Relaxed surfaces of Co3Ga2Al2 (R-3m)

Miller indices refer to the conventional cell with roughly a = 4.0 Å, c = 19.5 Å. A slab's termination, or an adsorbate's site, needn't be the most stable one. Unless it was free, the lattice is the bulk crystal's, which may come from another functional.

A (0001) slab (8 Al, 12 Co and 8 Ga atoms), relaxed in r2SCAN:
28
Lattice="4.0122 0 0 0 6.9594 0 0 0 25.4084" pbc="T T F"
Ga 0 0.208 7.007
Ga 2.006 3.688 7.007
Co 2.006 1.371 7.841
Co 0 4.851 7.841
Al 0 2.539 8.583
Al 2.006 6.018 8.583
Co 0 0.225 9.507
Co 2.006 3.705 9.507
Al 2.006 1.38 10.249
Al 0 4.86 10.249
Co 0 2.541 11.041
Co 2.006 6.021 11.041
Ga 0 0.218 11.943
Ga 2.006 3.698 11.943
Ga 0 2.61 13.465
Ga 2.006 6.089 13.465
Co 0 0.287 14.368
Co 2.006 3.767 14.368
Al 2.006 1.448 15.159
Al 0 4.928 15.159
Co 0 2.603 15.901
Co 2.006 6.083 15.901
Al 0 0.289 16.825
Al 2.006 3.769 16.825
Co 2.006 1.457 17.568
Co 0 4.937 17.568
Ga 0 2.62 18.401
Ga 2.006 6.1 18.401
